Relaxed structures: P63/mmc Ru2B3(10-12) on P63mc CdS(10-10)

3 cells of Ru2B3(10-12) on 4 of CdS(10-10), with [1-210] along [1-210]; the film is strained by −1.4% and −4.9% in the plane and +2.2% along its normal. The learned potential PET-MAD placed the film on the substrate, for up to three pairs of terminations. DFT then relaxed up to 6 Å on each side of the interface, with the rest of the substrate held and the rest of the film rigid, and the same atoms of each slab alone.

The interface (90 B, 48 Cd, 60 Ru and 48 S atoms), relaxed in r2SCAN+rVV10:
246
Lattice="8.2985 0 0 0 13.5215 0 0 0 46.08" pbc="T T F"
S 2.075 4.019 7.024
S 6.224 4.019 7.024
S 2.075 10.78 7.024
S 6.224 10.78 7.024
Cd 2.078 6.305 7.776
Cd 6.227 6.305 7.776
Cd 2.078 13.066 7.776
Cd 6.227 13.066 7.776
Cd 0 3.365 8.264
Cd 4.149 3.365 8.264
Cd 0 10.125 8.264
Cd 4.149 10.125 8.264
S 0.002 0.775 8.413
S 4.151 0.775 8.413
S 0.002 7.536 8.413
S 4.151 7.536 8.413
S 0 4.176 10.73
S 4.149 4.176 10.73
S 0 10.937 10.73
S 4.149 10.937 10.73
Cd 0 6.713 10.832
Cd 4.149 6.713 10.832
Cd 0 13.474 10.832
Cd 4.149 13.474 10.832
S 2.075 0.842 11.956
S 6.224 0.842 11.956
Cd 2.075 3.383 11.956
Cd 6.224 3.383 11.956
S 2.075 7.603 11.956
S 6.224 7.603 11.956
Cd 2.075 10.144 11.956
Cd 6.224 10.144 11.956
Cd 2.075 0.003 14.352
Cd 6.224 0.003 14.352
S 2.075 4.223 14.352
S 6.224 4.223 14.352
Cd 2.075 6.764 14.352
Cd 6.224 6.764 14.352
S 2.075 10.984 14.352
S 6.224 10.984 14.352
S 0 0.842 15.549
S 4.149 0.842 15.549
Cd 0 3.383 15.549
Cd 4.149 3.383 15.549
S 0 7.603 15.549
S 4.149 7.603 15.549
Cd 0 10.144 15.549
Cd 4.149 10.144 15.549
Cd 0 0.003 17.945
Cd 4.149 0.003 17.945
S 0 4.223 17.945
S 4.149 4.223 17.945
Cd 0 6.764 17.945
Cd 4.149 6.764 17.945
S 0 10.984 17.945
S 4.149 10.984 17.945
S 2.075 0.842 19.143
S 6.224 0.842 19.143
Cd 2.075 3.383 19.143
Cd 6.224 3.383 19.143
S 2.075 7.603 19.143
S 6.224 7.603 19.143
Cd 2.075 10.144 19.143
Cd 6.224 10.144 19.143
Cd 2.075 0.003 21.538
Cd 6.224 0.003 21.538
S 2.075 4.223 21.538
S 6.224 4.223 21.538
Cd 2.075 6.764 21.538
Cd 6.224 6.764 21.538
S 2.075 10.984 21.538
S 6.224 10.984 21.538
S 4.15 0.991 22.524
Cd 0 3.182 22.495
S 0 7.782 22.493
Cd 4.149 10.073 22.729
S 0 0.71 22.813
S 4.149 7.535 22.804
Cd 4.149 3.539 22.877
Cd 0 10.337 22.878
Cd 0.007 6.613 24.65
Cd 4.161 13.158 24.587
S 0.004 4.146 24.855
S 4.162 10.776 25.224
S 4.144 4.378 25.274
Cd 4.155 7.004 25.334
S 0.015 10.952 25.286
Cd 0.01 13.42 25.32
S 2.352 0.804 25.935
S 5.967 0.808 25.935
S 1.76 7.754 26.074
S 6.55 7.753 26.074
Cd 1.908 3.223 26.217
Cd 6.379 3.236 26.195
Cd 2.153 10.763 26.892
Cd 6.181 10.76 26.884
B 1.446 6.481 27.465
B 6.865 6.481 27.466
B 2.754 0.37 27.754
B 5.561 0.388 27.755
B 4.156 6.499 27.84
Ru 0.006 4.896 27.931
Ru 2.812 4.945 28.046
Ru 5.5 4.946 28.047
B 0.003 0.077 28.265
Ru 1.412 8.491 28.385
Ru 6.9 8.49 28.385
B 1.543 12.889 28.385
B 6.756 12.888 28.391
B 4.165 12.978 28.38
Ru 4.156 8.494 28.546
B 0.007 6.915 28.55
B 0.004 2.959 28.748
B 2.756 2.965 28.722
B 5.559 2.964 28.717
B 2.725 6.939 28.716
B 5.586 6.939 28.717
Ru 1.383 1.416 29.234
Ru 6.928 1.415 29.238
Ru 4.156 1.461 29.151
Ru 1.393 11.097 29.531
Ru 4.157 11.107 29.489
Ru 6.918 11.097 29.531
B 0.006 9.477 29.611
B 2.749 9.516 29.71
B 5.562 9.516 29.711
B 0.006 5.613 29.889
B 2.765 5.606 29.993
B 5.546 5.606 29.993
Ru 1.385 3.993 30.23
Ru 6.926 3.992 30.231
B 4.156 13.112 30.209
Ru 4.156 3.985 30.279
B 1.396 13.072 30.267
B 6.915 13.07 30.27
Ru 0.006 7.599 30.74
Ru 2.77 7.595 30.81
Ru 5.541 7.595 30.811
B 0.007 12.059 30.819
B 2.794 12.057 30.798
B 5.517 12.056 30.8
B 1.369 5.995 31.074
B 4.156 5.987 31.099
B 6.942 5.994 31.074
B 1.391 2.116 31.276
B 4.156 2.102 31.254
B 6.921 2.116 31.279
Ru 0.007 0.53 31.62
Ru 2.778 0.529 31.607
Ru 5.534 0.528 31.609
Ru 0.006 10.156 31.853
Ru 2.771 10.157 31.86
Ru 5.54 10.157 31.861
B 1.377 8.558 32.127
B 6.935 8.558 32.127
B 4.155 8.578 32.151
B 1.386 4.694 32.322
B 4.156 4.69 32.341
B 6.926 4.694 32.322
Ru 0.007 3.102 32.632
Ru 2.772 3.099 32.633
Ru 5.54 3.099 32.633
B 0.007 12.161 32.634
B 2.776 12.163 32.627
B 5.536 12.163 32.627
Ru 1.389 6.683 33.18
Ru 4.155 6.683 33.18
Ru 6.921 6.683 33.18
B 1.39 11.142 33.174
B 4.156 11.142 33.174
B 6.922 11.142 33.174
B 0.007 5.085 33.469
B 2.773 5.085 33.469
B 5.539 5.085 33.469
B 0.008 1.216 33.695
B 2.774 1.216 33.695
B 5.54 1.216 33.695
Ru 1.39 13.149 33.965
Ru 4.156 13.149 33.965
Ru 6.922 13.149 33.965
Ru 1.39 9.261 34.231
Ru 4.156 9.261 34.231
Ru 6.922 9.261 34.231
B 0.007 7.656 34.516
B 2.773 7.656 34.516
B 5.54 7.656 34.516
B 0.008 3.801 34.746
B 2.774 3.801 34.746
B 5.54 3.801 34.746
Ru 1.392 2.216 34.996
Ru 4.158 2.216 34.996
Ru 6.924 2.216 34.996
B 1.39 11.269 35.021
B 4.156 11.269 35.021
B 6.922 11.269 35.021
Ru 0.006 5.787 35.566
Ru 2.772 5.787 35.566
Ru 5.538 5.787 35.566
B 0.007 10.247 35.571
B 2.773 10.247 35.571
B 5.539 10.247 35.571
B 1.39 4.179 35.886
B 4.157 4.179 35.886
B 6.923 4.179 35.886
B 1.393 0.356 36.057
B 4.159 0.356 36.057
B 6.926 0.356 36.057
Ru 0.007 12.256 36.328
Ru 2.773 12.256 36.328
Ru 5.539 12.256 36.328
Ru 0.007 8.397 36.586
Ru 2.773 8.397 36.586
Ru 5.539 8.397 36.586
B 1.39 6.772 36.939
B 4.156 6.772 36.939
B 6.922 6.772 36.939
B 1.394 2.822 37.21
B 4.161 2.822 37.21
B 6.927 2.822 37.21
Ru 0.012 1.261 37.381
Ru 2.778 1.261 37.381
Ru 5.544 1.261 37.381
B 0.006 10.39 37.447
B 2.772 10.39 37.447
B 5.538 10.39 37.447
Ru 1.393 4.811 37.959
Ru 4.159 4.811 37.959
Ru 6.925 4.811 37.959
B 1.388 9.397 37.987
B 4.154 9.397 37.987
B 6.92 9.397 37.987
B 0.011 3.258 38.184
B 2.777 3.258 38.184
B 5.543 3.258 38.184
B 0 13.103 38.513
B 2.766 13.103 38.513
B 5.533 13.103 38.513
Ru 1.387 11.483 38.636
Ru 4.153 11.483 38.636
Ru 6.919 11.483 38.636
Ru 1.394 7.48 38.843
Ru 4.16 7.48 38.843
Ru 6.926 7.48 38.843
B 0.013 6.03 39.123
B 2.78 6.03 39.123
B 5.546 6.03 39.123

The strained slab of P63/mmc Ru2B3(10-12) alone (90 B and 60 Ru atoms), relaxed in r2SCAN+rVV10:
150
Lattice="8.2985 0 0 0 13.5215 0 0 0 25.6" pbc="T T F"
B 1.391 6.351 7.043
B 4.167 6.346 7.067
B 6.913 6.346 7.067
B 5.54 0.705 7.404
Ru 0.004 4.844 7.431
Ru 2.777 4.844 7.431
Ru 5.54 4.82 7.435
B 8.117 12.45 7.575
B 2.964 12.45 7.574
B 1.391 12.895 7.675
B 4.577 12.896 7.724
B 6.505 12.896 7.724
Ru 1.391 8.402 7.866
Ru 4.158 8.399 7.87
Ru 6.921 8.399 7.87
B 5.539 2.804 8.035
B 0.009 6.87 7.961
B 2.773 6.87 7.961
B 5.54 6.871 7.985
B 0.022 2.902 8.284
B 2.76 2.901 8.284
Ru 1.391 1.439 8.608
Ru 4.126 1.408 8.66
Ru 6.954 1.409 8.659
Ru 1.391 11.066 8.907
Ru 4.175 11.085 8.908
Ru 6.905 11.085 8.908
B 0.005 9.473 9.047
B 2.776 9.473 9.047
B 5.54 9.471 9.06
B 0.004 5.581 9.362
B 2.777 5.581 9.362
B 5.54 5.569 9.36
B 1.391 13.094 9.595
Ru 1.391 3.983 9.697
Ru 4.152 3.963 9.682
Ru 6.928 3.963 9.682
B 4.159 13.075 9.652
B 6.921 13.075 9.652
Ru 0.005 7.566 10.184
Ru 2.776 7.566 10.184
Ru 5.54 7.563 10.187
B 0.016 12.048 10.198
B 2.766 12.048 10.199
B 5.54 12.046 10.221
B 1.39 5.981 10.481
B 4.16 5.969 10.475
B 6.919 5.969 10.475
B 1.391 2.082 10.632
B 4.169 2.09 10.686
B 6.911 2.09 10.686
Ru 0.01 0.505 11.009
Ru 2.771 0.505 11.009
Ru 5.54 0.501 11.038
Ru 0.007 10.142 11.24
Ru 2.775 10.142 11.24
Ru 5.54 10.135 11.246
B 1.39 8.544 11.521
B 4.154 8.545 11.526
B 6.925 8.545 11.526
B 1.391 4.684 11.745
B 4.156 4.677 11.738
B 6.924 4.677 11.738
Ru 0.011 3.082 12.041
Ru 2.771 3.082 12.041
Ru 5.54 3.079 12.048
B 0.009 12.141 12.028
B 2.772 12.141 12.029
B 5.54 12.135 12.037
Ru 1.389 6.665 12.581
Ru 4.156 6.665 12.581
Ru 6.922 6.665 12.581
B 1.391 11.123 12.574
B 4.157 11.123 12.574
B 6.923 11.123 12.574
B 0.008 5.067 12.87
B 2.774 5.067 12.87
B 5.54 5.067 12.87
B 0.009 1.198 13.095
B 2.775 1.198 13.095
B 5.541 1.198 13.095
Ru 1.391 13.13 13.366
Ru 4.157 13.13 13.366
Ru 6.923 13.13 13.366
Ru 1.391 9.242 13.632
Ru 4.157 9.242 13.632
Ru 6.923 9.242 13.632
B 0.008 7.638 13.916
B 2.774 7.638 13.916
B 5.54 7.638 13.916
B 0.009 3.782 14.147
B 2.775 3.782 14.147
B 5.541 3.782 14.147
Ru 1.393 2.198 14.397
Ru 4.159 2.198 14.397
Ru 6.925 2.198 14.397
B 1.391 11.25 14.421
B 4.157 11.25 14.421
B 6.923 11.25 14.421
Ru 0.007 5.768 14.966
Ru 2.773 5.768 14.966
Ru 5.539 5.768 14.966
B 0.007 10.228 14.972
B 2.774 10.228 14.972
B 5.54 10.228 14.972
B 1.391 4.161 15.287
B 4.157 4.161 15.287
B 6.924 4.161 15.287
B 1.394 0.338 15.458
B 4.16 0.338 15.458
B 6.926 0.338 15.458
Ru 0.008 12.238 15.729
Ru 2.774 12.238 15.729
Ru 5.54 12.238 15.729
Ru 0.008 8.379 15.987
Ru 2.774 8.379 15.987
Ru 5.54 8.379 15.987
B 1.391 6.753 16.339
B 4.157 6.753 16.339
B 6.923 6.753 16.339
B 1.395 2.803 16.611
B 4.162 2.803 16.611
B 6.928 2.803 16.611
Ru 0.013 1.243 16.782
Ru 2.779 1.243 16.782
Ru 5.545 1.243 16.782
B 0.006 10.372 16.848
B 2.773 10.372 16.848
B 5.539 10.372 16.848
Ru 1.394 4.792 17.359
Ru 4.16 4.792 17.359
Ru 6.926 4.792 17.359
B 1.389 9.378 17.388
B 4.155 9.378 17.388
B 6.921 9.378 17.388
B 0.011 3.239 17.585
B 2.778 3.239 17.585
B 5.544 3.239 17.585
B 0.001 13.084 17.914
B 2.767 13.084 17.914
B 5.534 13.084 17.914
Ru 1.388 11.464 18.036
Ru 4.154 11.464 18.036
Ru 6.92 11.464 18.036
Ru 1.395 7.462 18.244
Ru 4.161 7.462 18.244
Ru 6.927 7.462 18.244
B 0.014 6.011 18.524
B 2.78 6.011 18.524
B 5.547 6.011 18.524

The interface (90 B, 48 Cd, 60 Ru and 48 S atoms), relaxed in r2SCAN+rVV10:
246
Lattice="8.2985 0 0 0 13.5215 0 0 0 46.08" pbc="T T F"
S 2.075 4.019 7.047
S 6.224 4.019 7.047
S 2.075 10.78 7.047
S 6.224 10.78 7.047
Cd 2.078 6.305 7.799
Cd 6.227 6.305 7.799
Cd 2.078 13.066 7.799
Cd 6.227 13.066 7.799
Cd 0 3.365 8.287
Cd 4.149 3.365 8.287
Cd 0 10.125 8.287
Cd 4.149 10.125 8.287
S 0.002 0.775 8.435
S 4.151 0.775 8.435
S 0.002 7.536 8.435
S 4.151 7.536 8.435
S 0 4.176 10.752
S 4.149 4.176 10.752
S 0 10.937 10.752
S 4.149 10.937 10.752
Cd 0 6.713 10.855
Cd 4.149 6.713 10.855
Cd 0 13.474 10.855
Cd 4.149 13.474 10.855
S 2.075 0.842 11.979
S 6.224 0.842 11.979
Cd 2.075 3.383 11.979
Cd 6.224 3.383 11.979
S 2.075 7.603 11.979
S 6.224 7.603 11.979
Cd 2.075 10.144 11.979
Cd 6.224 10.144 11.979
Cd 2.075 0.003 14.374
Cd 6.224 0.003 14.374
S 2.075 4.223 14.374
S 6.224 4.223 14.374
Cd 2.075 6.764 14.374
Cd 6.224 6.764 14.374
S 2.075 10.984 14.374
S 6.224 10.984 14.374
S 0 0.842 15.572
S 4.149 0.842 15.572
Cd 0 3.383 15.572
Cd 4.149 3.383 15.572
S 0 7.603 15.572
S 4.149 7.603 15.572
Cd 0 10.144 15.572
Cd 4.149 10.144 15.572
Cd 0 0.003 17.968
Cd 4.149 0.003 17.968
S 0 4.223 17.968
S 4.149 4.223 17.968
Cd 0 6.764 17.968
Cd 4.149 6.764 17.968
S 0 10.984 17.968
S 4.149 10.984 17.968
S 2.075 0.842 19.166
S 6.224 0.842 19.166
Cd 2.075 3.383 19.166
Cd 6.224 3.383 19.166
S 2.075 7.603 19.166
S 6.224 7.603 19.166
Cd 2.075 10.144 19.166
Cd 6.224 10.144 19.166
Cd 2.075 0.003 21.561
Cd 6.224 0.003 21.561
S 2.075 4.223 21.561
S 6.224 4.223 21.561
Cd 2.075 6.764 21.561
Cd 6.224 6.764 21.561
S 2.075 10.984 21.561
S 6.224 10.984 21.561
S 0.006 1.002 22.524
S 0.003 7.606 22.649
Cd 4.155 9.951 22.617
Cd 0.011 10.112 22.63
S 4.157 0.935 22.744
Cd 0.001 3.536 22.91
Cd 4.149 3.494 22.868
S 4.155 7.46 22.968
Cd 8.14 13.168 24.598
S 3.935 11.21 24.761
Cd 0.064 6.886 25.013
S 8.087 10.781 25.006
Cd 4.231 0.228 25.166
S 4.182 4.188 25.336
S 0.066 4.435 25.335
Cd 4.168 6.708 25.55
S 1.667 1.087 25.833
S 6.681 1.369 25.822
S 1.953 8.074 26.234
S 6.43 8.019 26.251
Cd 5.753 10.712 26.389
Cd 2.038 10.965 26.37
Cd 2.103 4.482 26.942
Cd 6.303 4.478 26.912
Ru 8.29 0.574 27.569
Ru 5.58 0.447 27.662
Ru 2.826 0.456 27.7
B 6.937 12.374 27.745
B 4.269 12.346 27.941
B 1.431 8.528 28.012
B 6.976 8.52 28.011
B 0.291 11.985 28.054
Ru 2.821 6.94 28.349
B 4.208 8.487 28.26
B 0.058 2.549 28.423
Ru 5.588 6.936 28.362
B 2.832 2.397 28.463
B 5.545 2.481 28.478
Ru 0.053 6.923 28.468
B 1.402 1.475 28.881
B 4.211 1.458 28.92
B 6.961 1.522 28.886
Ru 4.193 10.524 28.945
Ru 6.98 10.584 28.914
Ru 1.416 10.541 28.971
B 0.054 8.941 29.052
B 2.781 8.946 29.116
B 5.632 8.971 29.118
B 2.851 5.046 29.203
B 5.529 5.024 29.179
B 0.052 5.029 29.257
Ru 4.19 3.441 29.737
Ru 1.447 3.465 29.664
Ru 6.955 3.477 29.683
Ru 1.406 13.115 29.959
Ru 4.191 13.089 29.991
Ru 6.968 13.132 29.96
B 2.786 11.497 30.245
B 5.599 11.49 30.237
B 0.042 11.52 30.255
B 0.049 7.626 30.406
B 2.797 7.636 30.404
B 5.6 7.643 30.404
B 1.428 1.604 30.739
B 6.959 1.612 30.75
Ru 1.434 6.009 30.743
Ru 4.198 6.043 30.654
Ru 6.96 6.016 30.74
B 4.192 1.57 30.774
B 0.048 0.569 31.285
B 2.793 0.562 31.289
B 5.587 0.56 31.291
Ru 0.049 9.6 31.282
Ru 2.806 9.6 31.289
Ru 5.591 9.603 31.288
B 4.199 8.011 31.542
B 1.428 8.003 31.558
B 6.967 8.007 31.56
B 1.436 4.15 31.773
B 4.193 4.173 31.781
B 6.959 4.154 31.779
Ru 0.048 2.562 32.089
Ru 2.813 2.558 32.1
Ru 5.576 2.559 32.099
Ru 0.044 12.193 32.323
Ru 2.811 12.189 32.326
Ru 5.585 12.19 32.323
B 1.425 10.587 32.619
B 4.198 10.583 32.612
B 6.97 10.58 32.616
B 1.433 6.72 32.817
B 4.197 6.722 32.795
B 6.962 6.72 32.816
B 0.048 0.67 33.124
B 2.814 0.67 33.124
B 5.58 0.67 33.124
Ru 0.048 5.125 33.123
Ru 2.814 5.125 33.123
Ru 5.58 5.125 33.123
Ru 1.43 8.707 33.669
Ru 4.196 8.707 33.669
Ru 6.962 8.707 33.669
B 1.431 13.166 33.662
B 4.197 13.166 33.662
B 6.963 13.166 33.662
B 0.048 7.109 33.958
B 2.814 7.109 33.958
B 5.58 7.109 33.958
B 0.05 3.255 34.176
B 2.816 3.255 34.176
B 5.582 3.255 34.176
Ru 1.431 1.65 34.449
Ru 4.197 1.65 34.449
Ru 6.964 1.65 34.449
Ru 1.431 11.282 34.699
Ru 4.197 11.282 34.699
Ru 6.963 11.282 34.699
B 0.048 9.691 35.004
B 2.814 9.691 35.004
B 5.58 9.691 35.004
B 0.05 5.832 35.241
B 2.816 5.832 35.241
B 5.582 5.832 35.241
Ru 1.433 4.241 35.487
Ru 4.2 4.241 35.487
Ru 6.966 4.241 35.487
B 1.431 13.277 35.502
B 4.197 13.277 35.502
B 6.963 13.277 35.502
Ru 0.047 7.835 36.046
Ru 2.814 7.835 36.046
Ru 5.58 7.835 36.046
B 0.048 12.248 36.045
B 2.814 12.248 36.045
B 5.58 12.248 36.045
B 1.432 6.208 36.364
B 4.198 6.208 36.364
B 6.964 6.208 36.364
B 1.434 2.373 36.54
B 4.201 2.373 36.54
B 6.967 2.373 36.54
Ru 0.048 0.743 36.8
Ru 2.814 0.743 36.8
Ru 5.581 0.743 36.8
Ru 0.049 10.38 37.113
Ru 2.815 10.38 37.113
Ru 5.581 10.38 37.113
B 1.431 8.825 37.549
B 4.197 8.825 37.549
B 6.963 8.825 37.549
B 1.436 4.834 37.753
B 4.203 4.834 37.753
B 6.969 4.834 37.753
Ru 0.053 3.273 37.869
Ru 2.82 3.273 37.869
Ru 5.586 3.273 37.869
B 0.048 12.37 37.935
B 2.814 12.37 37.935
B 5.58 12.37 37.935
Ru 1.434 6.86 38.318
Ru 4.201 6.86 38.318
Ru 6.967 6.86 38.318
B 1.43 11.396 38.328
B 4.197 11.396 38.328
B 6.963 11.396 38.328
B 0.053 5.375 38.654
B 2.819 5.375 38.654
B 5.585 5.375 38.654
B 0.038 1.577 38.976
B 2.804 1.577 38.976
B 5.571 1.577 38.976
Ru 1.429 13.449 39.089
Ru 4.195 13.449 39.089
Ru 6.961 13.449 39.089

The strained slab of P63/mmc Ru2B3(10-12) alone (90 B and 60 Ru atoms), relaxed in r2SCAN+rVV10:
150
Lattice="8.2985 0 0 0 13.5215 0 0 0 25.6" pbc="T T F"
B 1.432 12.273 6.999
Ru 0.074 0.416 7.191
Ru 2.789 0.416 7.191
Ru 5.581 0.384 7.278
B 3.051 11.834 7.382
B 8.112 11.832 7.377
B 4.183 8.429 7.545
B 6.98 8.429 7.545
B 1.432 8.429 7.571
B 5.581 2.347 7.862
B 0.028 2.455 7.873
B 2.835 2.455 7.874
Ru 0.05 6.934 7.92
Ru 2.814 6.934 7.92
Ru 5.581 6.918 7.908
B 1.432 1.514 8.272
B 4.182 1.456 8.315
B 6.98 1.455 8.316
Ru 1.432 10.57 8.348
B 5.581 8.946 8.372
Ru 4.191 10.515 8.404
Ru 6.971 10.516 8.403
B 0.045 8.944 8.515
B 2.818 8.944 8.515
B 0.05 5.013 8.723
B 2.814 5.013 8.723
B 5.581 5.025 8.731
Ru 1.432 3.459 9.138
Ru 4.208 3.451 9.111
Ru 6.955 3.451 9.111
Ru 1.432 13.119 9.437
Ru 4.189 13.104 9.429
Ru 6.973 13.104 9.43
B 0.051 11.487 9.691
B 2.813 11.486 9.692
B 5.581 11.488 9.669
B 0.05 7.614 9.877
B 2.813 7.614 9.877
B 5.581 7.628 9.852
B 1.432 1.602 10.194
B 4.198 1.597 10.193
B 6.964 1.597 10.194
Ru 1.432 5.996 10.206
Ru 4.199 5.994 10.197
Ru 6.963 5.994 10.197
B 0.048 0.56 10.748
B 2.815 0.56 10.748
B 5.581 0.557 10.743
Ru 0.045 9.59 10.732
Ru 2.818 9.59 10.733
Ru 5.581 9.583 10.755
B 1.431 7.997 11.011
B 4.205 7.992 11.001
B 6.956 7.992 11.001
B 1.432 4.134 11.235
B 4.198 4.139 11.23
B 6.964 4.139 11.23
Ru 0.048 2.548 11.545
Ru 2.816 2.548 11.545
Ru 5.581 2.548 11.545
Ru 0.052 12.179 11.782
Ru 2.811 12.179 11.782
Ru 5.581 12.181 11.773
B 1.431 10.562 12.061
B 4.2 10.574 12.066
B 6.961 10.574 12.066
B 1.432 6.711 12.276
B 4.198 6.712 12.272
B 6.964 6.712 12.272
B 0.049 0.658 12.581
B 2.815 0.658 12.581
B 5.581 0.658 12.581
Ru 0.049 5.114 12.581
Ru 2.815 5.114 12.581
Ru 5.581 5.114 12.581
Ru 1.43 8.695 13.126
Ru 4.197 8.695 13.126
Ru 6.963 8.695 13.126
B 1.431 13.154 13.119
B 4.198 13.154 13.119
B 6.964 13.154 13.119
B 0.049 7.097 13.415
B 2.815 7.097 13.415
B 5.581 7.097 13.415
B 0.05 3.243 13.633
B 2.817 3.243 13.633
B 5.583 3.243 13.633
Ru 1.432 1.638 13.906
Ru 4.198 1.638 13.906
Ru 6.964 1.638 13.906
Ru 1.431 11.271 14.157
Ru 4.198 11.271 14.157
Ru 6.964 11.271 14.157
B 0.048 9.679 14.461
B 2.815 9.679 14.461
B 5.581 9.679 14.461
B 0.05 5.821 14.698
B 2.816 5.821 14.698
B 5.582 5.821 14.698
Ru 1.434 4.229 14.944
Ru 4.2 4.229 14.944
Ru 6.966 4.229 14.944
B 1.432 13.266 14.959
B 4.198 13.266 14.959
B 6.964 13.266 14.959
Ru 0.048 7.823 15.504
Ru 2.814 7.823 15.504
Ru 5.58 7.823 15.504
B 0.048 12.236 15.502
B 2.814 12.236 15.502
B 5.58 12.236 15.502
B 1.432 6.196 15.822
B 4.198 6.196 15.822
B 6.965 6.196 15.822
B 1.435 2.361 15.997
B 4.201 2.361 15.997
B 6.967 2.361 15.997
Ru 0.049 0.731 16.257
Ru 2.815 0.731 16.257
Ru 5.581 0.731 16.257
Ru 0.049 10.369 16.571
Ru 2.815 10.369 16.571
Ru 5.581 10.369 16.571
B 1.431 8.814 17.006
B 4.197 8.814 17.006
B 6.963 8.814 17.006
B 1.437 4.823 17.211
B 4.203 4.823 17.211
B 6.969 4.823 17.211
Ru 0.054 3.261 17.326
Ru 2.82 3.261 17.326
Ru 5.586 3.261 17.326
B 0.048 12.358 17.393
B 2.814 12.358 17.393
B 5.58 12.358 17.393
Ru 1.435 6.848 17.776
Ru 4.201 6.848 17.776
Ru 6.967 6.848 17.776
B 1.431 11.385 17.785
B 4.197 11.385 17.785
B 6.963 11.385 17.785
B 0.053 5.363 18.111
B 2.82 5.363 18.111
B 5.586 5.363 18.111
B 0.039 1.566 18.434
B 2.805 1.566 18.434
B 5.571 1.566 18.434
Ru 1.429 13.437 18.546
Ru 4.195 13.437 18.546
Ru 6.962 13.437 18.546
